Relaxed structures: C2/m BiS2(10-1) on Fd-3m Si(111)

1 cell of BiS2(10-1) on 4 of Si(111), with [010] along [10-1]; the film is strained by +4.6% and −4.5% in the plane and +0.4% along its normal. The learned potential PET-MAD placed the film on the substrate, for up to three pairs of terminations. DFT then relaxed up to 6 Å on each side of the interface, with the rest of the substrate held and the rest of the film rigid, and the same atoms of each slab alone.

The interface (16 Bi, 4 H, 32 S and 64 Si atoms), relaxed in r2SCAN+rVV10:
116
Lattice="3.8403 0 0 0 13.3032 0 0 0 61.44" pbc="T T F"
H 0.012 0.006 6.577
H 1.932 3.332 6.577
H 0.012 6.657 6.577
H 1.932 9.983 6.577
Si 0.009 0.004 8.071
Si 1.929 3.33 8.071
Si 0.009 6.655 8.071
Si 1.929 9.981 8.071
Si 1.928 1.111 8.827
Si 0.008 4.437 8.827
Si 1.928 7.763 8.827
Si 0.008 11.088 8.827
Si 1.929 1.112 11.176
Si 0.009 4.438 11.176
Si 1.929 7.764 11.176
Si 0.009 11.09 11.176
Si 0.01 2.22 11.956
Si 1.93 5.546 11.956
Si 0.01 8.872 11.956
Si 1.93 12.198 11.956
Si 0 2.217 14.303
Si 1.92 5.543 14.303
Si 0 8.869 14.303
Si 1.92 12.195 14.303
Si 0 0 15.086
Si 1.92 3.326 15.086
Si 0 6.652 15.086
Si 1.92 9.977 15.086
Si 0 0 17.438
Si 1.92 3.326 17.438
Si 0 6.652 17.438
Si 1.92 9.977 17.438
Si 1.92 1.109 18.222
Si 0 4.434 18.222
Si 1.92 7.76 18.222
Si 0 11.086 18.222
Si 1.92 1.109 20.574
Si 0 4.434 20.574
Si 1.92 7.76 20.574
Si 0 11.086 20.574
Si 0 2.217 21.358
Si 1.92 5.543 21.358
Si 0 8.869 21.358
Si 1.92 12.195 21.358
Si 0 2.217 23.709
Si 1.92 5.543 23.709
Si 0 8.869 23.709
Si 1.92 12.195 23.709
Si 0 0 24.493
Si 1.92 3.326 24.493
Si 0 6.652 24.493
Si 1.92 9.977 24.493
Si 3.835 6.632 26.831
Si 1.916 9.988 26.832
Si 3.836 0.001 26.86
Si 1.93 3.318 26.862
Si 1.913 7.762 27.557
Si 3.836 11.085 27.635
Si 1.915 1.105 27.669
Si 0.014 4.424 27.663
Si 1.905 7.778 29.874
Si 1.908 1.121 30.044
Si 0.001 4.454 30.034
Si 3.826 11.105 29.992
Si 3.821 8.857 30.682
Si 3.828 2.223 30.849
Si 1.932 5.626 30.806
Si 1.906 12.196 30.801
S 3.783 8.687 32.812
S 1.942 11.885 32.927
S 3.81 2.284 33.022
Bi 3.556 6.147 33.131
Bi 1.888 0.665 34.378
S 1.862 6.893 34.994
S 1.833 4.944 35.711
S 3.8 12.577 36.056
Bi 1.865 10.367 36.382
S 3.774 2.49 36.785
S 3.792 8.592 37.293
Bi 3.74 4.927 37.722
Bi 1.853 1.369 38.46
S 1.855 11.174 38.819
S 1.854 3.83 39.406
Bi 3.775 9.434 39.782
S 1.852 7.256 39.932
S 3.771 1.253 40.541
S 3.778 12.635 41.325
S 1.859 6.616 41.913
Bi 3.777 4.452 42.069
S 1.854 10.047 42.457
S 1.857 2.707 43.035
Bi 1.859 12.507 43.403
Bi 3.773 8.884 44.146
S 3.775 5.385 44.505
S 3.775 11.344 45.092
Bi 1.855 3.645 45.468
S 3.772 1.467 45.618
S 1.851 8.767 46.227
S 1.858 6.846 47.011
S 3.779 0.827 47.599
Bi 1.857 11.966 47.755
S 3.775 4.258 48.143
S 3.777 10.221 48.721
Bi 3.779 6.719 49.089
Bi 1.868 3.092 49.752
S 1.85 12.865 50.203
S 1.846 5.523 50.73
Bi 3.783 11.079 51.232
S 1.86 8.905 51.305
S 3.786 3.031 51.872
S 3.595 1.114 52.577
S 1.866 8.171 53.242
Bi 3.782 5.946 53.337
S 1.929 11.692 53.874
Bi 1.684 0.684 54.442
S 1.867 5.069 54.862

The strained slab of C2/m BiS2(10-1) alone (16 Bi and 32 S atoms), relaxed in r2SCAN+rVV10:
48
Lattice="3.8403 0 0 0 13.3032 0 0 0 38.4" pbc="T T F"
S 1.552 8.501 7.507
Bi 3.361 7.089 9.004
S 0.618 9.411 9.137
Bi 3.735 12.926 9.625
S 1.813 1.315 9.704
S 1.594 6.984 10.982
S 1.887 4.99 11.5
S 3.757 12.338 12.118
Bi 1.841 10.251 12.437
S 3.761 2.45 12.761
S 3.754 8.49 13.373
Bi 3.768 4.851 13.657
Bi 1.855 1.385 14.464
S 1.858 11.19 14.822
S 1.857 3.846 15.409
Bi 3.778 9.45 15.785
S 1.855 7.272 15.936
S 3.774 1.269 16.544
S 3.78 12.65 17.328
S 1.862 6.631 17.916
Bi 3.78 4.468 18.073
S 1.857 10.063 18.461
S 1.86 2.722 19.038
Bi 1.862 12.523 19.406
Bi 3.775 8.9 20.149
S 3.778 5.401 20.508
S 3.777 11.36 21.095
Bi 1.858 3.661 21.471
S 3.775 1.483 21.622
S 1.854 8.783 22.23
S 1.86 6.862 23.014
S 3.782 0.843 23.602
Bi 1.86 11.982 23.759
S 3.777 4.274 24.146
S 3.78 10.237 24.724
Bi 3.782 6.735 25.092
Bi 1.871 3.108 25.755
S 1.853 12.881 26.206
S 1.849 5.538 26.733
Bi 3.785 11.095 27.235
S 1.863 8.921 27.308
S 3.789 3.046 27.875
S 3.597 1.13 28.58
S 1.869 8.187 29.245
Bi 3.785 5.962 29.34
S 1.932 11.707 29.877
Bi 1.687 0.7 30.445
S 1.87 5.085 30.865
